Relaxed surfaces of ScIn3N4 (P63mc)

Miller indices refer to the conventional cell with roughly a = 7.1 Å, c = 5.7 Å. A slab's termination, or an adsorbate's site, needn't be the most stable one. Unless it was free, the lattice is the bulk crystal's, which may come from another functional.

A (10-10) slab (12 In, 16 N and 4 Sc atoms), relaxed in r2SCAN:
32
Lattice="5.6392 0 0 0 7.0751 0 0 0 25.112" pbc="T T F"
N 2.176 1.816 7.508
N 2.176 5.259 7.508
In 0.155 1.772 7.724
In 0.155 5.303 7.724
In 2.796 0 8.371
Sc 2.808 3.538 8.39
N 4.953 0 8.52
N 4.914 3.538 8.478
N 2.065 0 10.497
N 2.165 3.538 10.462
Sc 5.622 0 10.567
In 0.007 3.538 10.582
N 4.975 1.733 11.531
In 2.794 1.764 11.496
In 2.794 5.311 11.496
N 4.975 5.342 11.531
N 2.155 1.733 13.581
In 5.613 1.764 13.616
N 2.155 5.342 13.581
In 5.613 5.311 13.616
Sc 2.803 0 14.545
In 2.827 3.538 14.53
N 4.885 0 14.615
N 4.985 3.538 14.65
N 2.134 0 16.592
N 2.095 3.538 16.634
In 5.615 0 16.741
Sc 5.628 3.538 16.722
In 2.974 1.772 17.388
In 2.974 5.303 17.388
N 4.995 1.816 17.604
N 4.995 5.259 17.604

A (10-10) slab (12 In, 16 N and 4 Sc atoms), relaxed in r2SCAN:
32
Lattice="5.6392 0 0 0 7.0751 0 0 0 25.194" pbc="T T F"
Sc 0.049 0 7.533
N 2.186 3.538 7.503
N 1.981 0 7.59
In 0.156 3.538 7.817
In 2.795 1.748 8.46
N 4.977 1.703 8.483
In 2.795 5.327 8.46
N 4.977 5.372 8.483
In 0.022 1.745 10.589
N 2.186 1.725 10.588
In 0.022 5.33 10.589
N 2.186 5.351 10.588
In 2.825 3.538 11.544
Sc 2.818 0 11.583
N 4.917 0 11.591
N 5.002 3.538 11.592
N 2.183 0 13.602
N 2.097 3.538 13.603
Sc 5.638 3.538 13.611
In 0.005 0 13.65
In 2.841 1.792 14.605
N 5.005 1.813 14.606
In 2.841 5.283 14.605
N 5.005 5.262 14.606
N 2.158 1.835 16.711
In 5.614 1.79 16.734
N 2.158 5.24 16.711
In 5.614 5.285 16.734
In 2.975 0 17.377
N 4.801 3.538 17.604
N 5.006 0 17.691
Sc 2.868 3.538 17.661

A (11-20) slab (18 In, 24 N and 6 Sc atoms), relaxed in r2SCAN with the first 16 atoms held:
48
Lattice="5.6392 0 0 0 12.2545 0 0 0 23.7794" pbc="T T F"
In 0.006 1.021 11.023
In 2.826 5.106 11.023
N 5.002 5.086 10.988
In 0.006 7.148 11.023
N 2.182 7.169 10.988
In 2.826 11.233 11.023
N 2.182 1.042 11.059
N 5.002 11.213 11.059
Sc 2.823 2.042 12.792
N 4.919 2.042 12.792
N 2.182 4.044 12.792
In 0.006 4.085 12.792
In 2.826 8.17 12.792
N 5.002 8.211 12.792
Sc 0.004 10.212 12.792
N 2.1 10.212 12.792
N 2.169 1.066 7.423
N 4.988 11.189 7.423
N 4.987 5.073 7.552
N 2.167 7.182 7.552
In 0.125 0.853 7.653
In 2.942 5.266 7.686
In 0.122 6.989 7.686
In 2.945 11.402 7.653
In 2.819 2.044 9.214
N 4.983 2.067 9.235
N 2.093 4.069 9.243
Sc 5.633 4.06 9.218
Sc 2.814 8.194 9.218
N 4.913 8.185 9.243
In 0 10.211 9.214
N 2.163 10.187 9.235
N 2.18 1.028 14.548
N 4.999 11.226 14.548
In 0.008 1.037 14.618
In 2.807 5.129 14.571
N 4.988 5.077 14.607
In 5.627 7.125 14.571
N 2.168 7.178 14.607
In 2.827 11.218 14.618
In 2.931 2.287 16.09
In 0.112 9.967 16.09
N 4.996 2.202 16.267
Sc 0.016 4.085 16.317
N 2.016 4.144 16.316
N 4.835 8.111 16.316
Sc 2.836 8.17 16.317
N 2.176 10.052 16.267

A (21-30) slab (30 In, 40 N and 10 Sc atoms), relaxed in r2SCAN:
80
Lattice="5.6392 0 0 0 18.719 0 0 0 25.7074" pbc="T T F"
Sc 0.01 3.919 7.414
N 1.985 3.968 7.451
N 2.173 13.383 7.469
In 0.14 13.202 7.676
N 4.984 2.109 7.902
N 4.98 11.314 7.937
In 2.936 11.547 8.04
In 2.924 2.238 8.078
N 2.157 7.365 8.554
N 2.181 16.676 8.645
In 0.119 7.246 8.84
N 4.958 5.286 8.863
In 2.776 5.371 8.872
N 4.923 14.705 8.948
Sc 2.814 14.757 8.883
In 0.148 16.632 8.868
In 0.008 1.331 9.751
Sc 5.63 10.642 9.762
N 2.087 10.665 9.792
N 2.168 1.35 9.854
In 2.803 8.646 10.104
In 2.824 18.037 10.117
N 4.962 8.688 10.154
N 4.985 18.042 10.214
N 2.186 14.049 10.844
N 2.168 4.615 10.878
In 5.629 4.62 10.869
In 0.011 14.004 10.94
N 4.901 2.647 11.336
In 2.817 12.04 11.329
N 4.996 11.984 11.295
Sc 2.805 2.68 11.369
N 2.164 8.034 12.103
In 5.633 8.002 12.112
N 2.086 17.396 12.086
Sc 5.634 17.399 12.123
In 2.801 5.993 12.416
N 4.981 5.97 12.438
In 2.809 15.383 12.431
N 4.993 15.414 12.437
In 5.62 2.03 13.292
N 2.162 2.052 13.269
N 2.173 11.327 13.27
In 5.628 11.358 13.277
In 2.814 0.02 13.596
Sc 2.814 9.343 13.584
N 4.906 9.346 13.621
N 4.983 18.707 13.605
Sc 5.625 5.342 14.339
N 2.081 5.375 14.371
In 5.636 14.701 14.378
N 2.177 14.758 14.413
In 2.81 3.402 14.838
N 4.988 3.408 14.83
In 2.83 12.737 14.768
N 5.005 12.692 14.863
N 2.165 8.699 15.494
In 0.004 8.704 15.59
N 2.142 18.053 15.553
In 5.623 18.095 15.603
N 4.988 6.672 15.853
Sc 2.81 16.1 15.946
N 4.907 16.077 15.915
In 2.827 6.692 15.956
N 2.138 2.736 16.844
In 5.595 2.651 16.836
In 2.968 10.109 16.84
N 2.103 12.037 16.759
Sc 5.634 11.985 16.824
In 2.938 0.776 16.867
N 5.001 10.065 17.063
N 4.976 0.657 17.153
In 0.104 5.785 17.63
In 0.116 15.195 17.667
N 2.164 5.913 17.805
N 2.16 15.427 17.771
In 2.959 13.539 18.032
N 4.992 13.358 18.239
Sc 2.829 4.104 18.294
N 4.805 4.054 18.257

A (10-12) slab (24 In, 32 N and 8 Sc atoms), relaxed in r2SCAN with the first 24 atoms held:
64
Lattice="7.0751 0 0 0 13.4897 0 0 0 24.7102" pbc="T T F"
In 1.769 12.39 10.605
In 5.306 12.39 10.605
N 1.733 10.247 10.882
N 5.342 10.247 10.882
N 3.538 2.558 11.226
N 0 2.556 11.318
In 1.769 3.79 11.459
In 5.306 3.79 11.459
Sc 0 9.606 11.883
In 3.538 9.607 11.886
N 3.538 7.448 12.08
N 0 7.52 12.137
N 1.733 13.318 12.573
N 5.342 13.318 12.573
Sc 0 1.006 12.737
In 3.538 1.007 12.739
In 1.769 6.824 13.166
In 5.306 6.824 13.166
N 1.804 4.681 13.444
N 5.271 4.681 13.444
N 0 10.482 13.787
N 3.538 10.479 13.879
In 1.769 11.713 14.02
In 5.306 11.713 14.02
N 1.653 11.131 7.649
N 5.422 11.131 7.649
Sc 0 12.201 7.719
In 3.537 11.871 7.868
In 1.412 4.383 8.141
In 5.661 4.382 8.141
N 1.822 2.376 8.389
N 5.253 2.375 8.388
N 7.074 8.22 8.803
In 1.768 9.31 8.776
In 5.305 9.31 8.775
N 3.537 8.188 8.896
Sc 3.537 1.716 9.249
In 0 1.715 9.263
N 0 13.106 9.625
N 3.538 13.134 9.653
N 1.789 5.404 10.017
N 5.282 5.403 10.016
Sc 3.536 6.625 10.101
In 7.073 6.641 10.123
Sc 3.539 4.034 14.435
In 7.073 4.059 14.435
N 0 1.899 14.704
N 3.563 1.917 14.792
N 1.79 7.779 15.164
N 5.22 7.77 15.207
Sc 3.503 8.901 15.234
In 7.04 8.902 15.354
In 1.768 1.132 15.505
In 5.332 1.078 15.515
N 1.743 12.615 16.098
N 5.401 12.552 16.127
N 3.525 4.924 16.277
In 5.303 5.938 16.33
In 1.757 5.958 16.31
N 7.073 4.898 16.457
Sc 0.085 11.623 16.606
N 2.589 9.736 17.204
N 1.512 10.109 17.396
In 3.588 12.471 17.568
